Relaxed structures: Cc Cu2GeSe3(010) on F-43m CdTe(110)

2 cells of Cu2GeSe3(010) on 3 of CdTe(110), with [101] along [1-1-2]; the film is strained by +2.5% and +1.6% in the plane and −1.6% along its normal. The learned potential PET-MAD placed the film on the substrate, for up to three pairs of terminations. DFT then relaxed up to 6 Å on each side of the interface, with the rest of the substrate held and the rest of the film rigid, and the same atoms of each slab alone.

The interface (30 Cd, 32 Cu, 16 Ge, 48 Se and 30 Te atoms), relaxed in r2SCAN+rVV10:
156
Lattice="4.6152 6.5269 0 -9.2304 6.5269 0 0 0 57.6" pbc="T T F"
Te -4.618 5.041 6.508
Te -0.002 5.041 6.508
Te -4.618 11.568 6.508
Cd -2.311 3.733 7.314
Cd 2.304 3.733 7.314
Cd -2.311 10.26 7.314
Cd -4.616 6.459 8.928
Cd -0.001 6.459 8.928
Cd -4.616 12.986 8.928
Te -6.926 8.105 9.056
Te -2.31 8.105 9.056
Te 2.305 8.106 9.056
Cd -2.308 3.264 11.319
Cd 2.308 3.264 11.319
Te -4.615 4.895 11.319
Te 0 4.895 11.319
Cd -2.308 9.79 11.319
Te -4.615 11.422 11.319
Cd 0 0 13.626
Te -2.308 1.632 13.626
Cd -4.615 6.527 13.626
Cd 0 6.527 13.626
Te -6.923 8.159 13.626
Te -2.308 8.159 13.626
Cd -2.308 3.264 15.934
Cd 2.308 3.264 15.934
Te -4.615 4.895 15.934
Te 0 4.895 15.934
Cd -2.308 9.79 15.934
Te -4.615 11.422 15.934
Cd 0 0 18.241
Te -2.308 1.632 18.241
Cd -4.615 6.527 18.241
Cd 0 6.527 18.241
Te -6.923 8.159 18.241
Te -2.308 8.159 18.241
Cd -2.308 3.264 20.549
Cd 2.308 3.263 20.549
Te -4.615 4.895 20.549
Te 0 4.895 20.549
Cd -2.308 9.79 20.549
Te -4.615 11.422 20.549
Cd 0 0 22.857
Te -2.308 1.632 22.857
Cd -4.615 6.527 22.857
Cd 0 6.527 22.857
Te -6.923 8.159 22.857
Te -2.308 8.159 22.857
Cd -2.335 3.526 24.988
Te -4.605 11.181 25
Te 0.065 4.919 25.136
Cd -6.995 9.664 25.219
Cd -2.14 9.746 25.18
Te -4.653 5.064 25.285
Te -2.372 1.677 27.244
Cd -4.73 12.853 27.167
Te -2.167 7.994 27.357
Cd 0.084 6.353 27.571
Cd -4.867 6.839 27.601
Te -7.317 8.217 27.563
Se -6.148 4.856 29.503
Ge 3.296 5.771 29.56
Cu 0.765 2.637 29.713
Se 0.892 5.082 29.737
Cu -1.899 9.009 29.695
Se -1.507 1.808 29.771
Se -4.169 8.167 30.038
Ge -4.596 6.034 30.915
Cu -7.19 5.865 31.487
Se -0.51 8.245 31.538
Cu -2.875 2.492 31.598
Se -2.634 4.863 31.569
Cu -0.444 5.88 31.597
Se -7.351 8.316 31.649
Se -4.946 11.695 31.663
Cu -5.205 9.374 31.818
Cu -3.88 5.822 33.421
Se -1.742 1.702 33.542
Ge 0.543 2.433 33.509
Se 0.695 4.965 33.526
Cu 2.959 5.829 33.549
Ge -1.714 8.925 33.489
Se -6.221 4.91 33.562
Se -3.99 8.24 33.598
Cu -2.79 2.581 35.497
Se -2.868 4.988 35.502
Ge -7.511 5.7 35.527
Ge -0.588 5.7 35.527
Se -7.407 8.229 35.513
Se -0.484 8.229 35.513
Cu -5.097 9.108 35.497
Se -5.176 11.515 35.502
Se -1.671 1.689 37.416
Cu 0.575 2.549 37.399
Se -6.284 4.95 37.42
Se 0.639 4.951 37.42
Cu -4.04 5.815 37.434
Cu 2.883 5.815 37.434
Se -3.979 8.216 37.416
Cu -1.733 9.076 37.399
Ge -2.896 2.437 39.311
Se -2.793 4.967 39.324
Cu -7.41 5.843 39.338
Cu -0.487 5.843 39.338
Se -7.484 8.251 39.334
Se -0.562 8.251 39.334
Ge -5.204 8.964 39.311
Se -5.101 11.494 39.324
Se -1.638 1.702 41.31
Cu 0.672 2.581 41.294
Se -6.33 4.988 41.299
Se 0.593 4.988 41.299
Ge -4.05 5.7 41.324
Ge 2.873 5.7 41.324
Se -3.945 8.229 41.31
Cu -1.636 9.108 41.294
Cu -2.887 2.549 43.196
Se -2.823 4.951 43.217
Cu -7.502 5.815 43.231
Cu -0.579 5.815 43.231
Se -7.441 8.216 43.213
Se -0.518 8.216 43.213
Cu -5.194 9.076 43.196
Se -5.131 11.478 43.217
Se -1.715 1.724 45.131
Ge 0.565 2.437 45.108
Se -6.254 4.967 45.12
Se 0.668 4.967 45.12
Cu -3.948 5.843 45.134
Cu 2.975 5.843 45.134
Se -4.023 8.251 45.131
Ge -1.743 8.964 45.108
Cu -2.787 2.584 47.114
Se -2.86 4.991 47.081
Ge -7.495 5.686 47.132
Ge -0.572 5.686 47.132
Se -7.413 8.219 47.107
Se -0.49 8.219 47.107
Cu -5.094 9.111 47.114
Se -5.167 11.518 47.081
Se -1.659 1.647 49.044
Cu 0.598 2.522 49.047
Se -6.258 4.947 49.009
Se 0.664 4.948 49.009
Se -3.967 8.173 49.044
Cu -1.71 9.049 49.047
Cu -3.942 5.744 49.097
Cu 2.981 5.744 49.097
Cu -7.879 6.057 50.339
Cu -0.957 6.057 50.339
Ge -3.192 2.769 50.414
Ge -5.499 9.296 50.414
Se -2.91 4.957 51.141
Se -7.502 8.304 51.061
Se -0.579 8.304 51.061
Se -5.217 11.484 51.141

The strained slab of Cc Cu2GeSe3(010) alone (32 Cu, 16 Ge and 48 Se atoms), relaxed in r2SCAN+rVV10:
96
Lattice="4.6152 6.5269 0 -9.2304 6.5269 0 0 0 35.84" pbc="T T F"
Se -1.999 1.741 7.125
Se -4.306 8.268 7.125
Se -6.611 5.06 7.196
Se 0.312 5.059 7.197
Cu -0.049 2.828 7.875
Ge -4.601 6.067 7.857
Ge 2.322 6.067 7.857
Cu -2.357 9.355 7.875
Cu -3.078 2.501 9.135
Cu -5.386 9.028 9.135
Se -3.061 4.93 9.208
Cu -7.742 5.831 9.186
Cu -0.819 5.831 9.186
Se -7.68 8.242 9.237
Se -0.758 8.243 9.237
Se -5.368 11.457 9.208
Ge 0.314 2.45 11.124
Se -6.516 4.979 11.132
Se 0.407 4.979 11.132
Cu -4.21 5.866 11.116
Cu 2.713 5.866 11.116
Ge -1.993 8.977 11.124
Se -1.973 1.75 11.152
Se -4.281 8.277 11.152
Cu -3.047 2.615 13.105
Se -3.126 5.022 13.11
Ge -7.768 5.734 13.135
Ge -0.846 5.734 13.135
Se -7.664 8.262 13.121
Se -0.741 8.262 13.121
Cu -5.355 9.141 13.105
Se -5.433 11.549 13.11
Se -1.929 1.722 15.024
Cu 0.317 2.582 15.007
Se -6.542 4.984 15.028
Se 0.381 4.984 15.028
Cu -4.298 5.848 15.042
Cu 2.625 5.848 15.042
Se -4.237 8.249 15.024
Cu -1.991 9.109 15.007
Ge -3.154 2.471 16.919
Se -3.051 5.001 16.931
Cu -7.667 5.876 16.945
Cu -0.744 5.876 16.945
Se -7.742 8.284 16.942
Se -0.819 8.284 16.942
Ge -5.462 8.998 16.919
Se -5.358 11.528 16.931
Se -1.895 1.735 18.918
Cu 0.414 2.615 18.902
Se -6.587 5.022 18.907
Se 0.336 5.022 18.907
Ge -4.307 5.734 18.932
Ge 2.616 5.734 18.932
Se -4.203 8.262 18.918
Cu -1.893 9.141 18.902
Cu -3.144 2.582 20.804
Se -3.08 4.984 20.825
Cu -7.759 5.848 20.838
Cu -0.836 5.848 20.838
Se -7.698 8.249 20.821
Se -0.775 8.249 20.821
Cu -5.452 9.109 20.804
Se -5.388 11.511 20.825
Se -1.973 1.757 22.739
Ge 0.307 2.471 22.716
Se -6.512 5.001 22.728
Se 0.411 5.001 22.728
Cu -4.206 5.876 22.742
Cu 2.717 5.876 22.742
Se -4.28 8.284 22.739
Ge -2 8.998 22.716
Cu -3.044 2.618 24.722
Se -3.117 5.024 24.689
Ge -7.752 5.719 24.74
Ge -0.83 5.719 24.74
Se -7.671 8.253 24.715
Se -0.748 8.253 24.715
Cu -5.352 9.145 24.722
Se -5.425 11.551 24.689
Se -6.516 4.981 26.617
Se 0.407 4.981 26.617
Se -1.917 1.68 26.652
Cu 0.34 2.556 26.655
Cu -4.2 5.777 26.705
Cu 2.723 5.777 26.705
Se -4.224 8.207 26.652
Cu -1.967 9.082 26.655
Cu -8.137 6.09 27.946
Cu -1.214 6.09 27.946
Ge -3.449 2.802 28.022
Ge -5.757 9.329 28.022
Se -3.167 4.99 28.749
Se -7.76 8.337 28.669
Se -0.837 8.337 28.669
Se -5.475 11.517 28.749
